Relaxed surfaces of BaSi2O5 (Cmce)

Miller indices refer to the conventional cell with roughly a = 5.3 Å, b = 9.3 Å, c = 13.9 Å. A slab's termination, or an adsorbate's site, needn't be the most stable one. Unless it was free, the lattice is the bulk crystal's, which may come from another functional.

A (001) slab (4 Ba, 20 O and 8 Si atoms), relaxed in r2SCAN:
32
Lattice="5.334 0 0 2.667 4.7193 0 0 0 30.008" pbc="T T F"
O 1.825 1.094 7.901
O 4.509 1.121 7.99
O 3.167 3.458 7.978
Si 0.508 0.301 8.529
Si 3.133 1.88 8.491
O 0.606 0.363 10.12
O 3.141 1.916 10.096
Ba 5.495 3.12 10.416
Ba 2.69 1.403 12.598
O 6.718 3.786 12.842
O 4.072 3.752 12.91
O 5.357 1.441 13.034
Si 2.711 4.549 13.472
Si 5.321 2.94 14.139
O 5.365 4.445 14.934
O 1.339 2.283 14.985
O 4.006 2.283 15.023
O 2.698 4.445 15.074
Si 2.654 2.94 15.869
Si 5.378 4.549 16.536
O 2.69 1.441 16.974
O 6.739 3.752 17.098
O 4.051 3.786 17.166
Ba 5.357 1.403 17.41
Ba 2.828 3.12 19.592
O 3.273 0.363 19.888
O 5.808 1.916 19.912
Si 3.175 0.301 21.479
Si 5.8 1.88 21.517
O 1.842 1.121 22.018
O 5.834 3.458 22.03
O 4.492 1.094 22.107

A (001) slab (4 Ba, 20 O and 8 Si atoms), relaxed in r2SCAN:
32
Lattice="5.334 0 0 2.667 4.7193 0 0 0 27.7988" pbc="T T F"
Ba 2.667 3.188 8.023
O 1.332 0.818 8.247
O 4.002 0.818 8.247
O 5.334 3.175 8.38
Si 2.667 0.048 8.864
Si 5.334 1.633 9.428
O 5.334 0.131 10.254
O 1.336 2.3 10.336
O 3.998 2.3 10.336
O 2.667 0.127 10.467
Si 2.667 1.65 11.231
Si 5.334 0.058 11.854
O 2.667 3.171 12.317
O 1.335 0.837 12.467
O 3.999 0.837 12.467
Ba 5.334 3.195 12.787
Ba 2.667 1.524 15.012
O 4.002 3.882 15.332
O 6.666 3.882 15.332
O 5.334 1.548 15.482
Si 2.667 4.662 15.945
Si 5.334 3.069 16.568
O 5.334 4.592 17.332
O 4.003 2.419 17.463
O 6.665 2.419 17.463
O 2.667 4.588 17.545
Si 2.667 3.086 18.371
Si 5.334 4.671 18.934
O 2.667 1.545 19.418
O 3.999 3.901 19.551
O 6.669 3.901 19.551
Ba 5.334 1.532 19.776
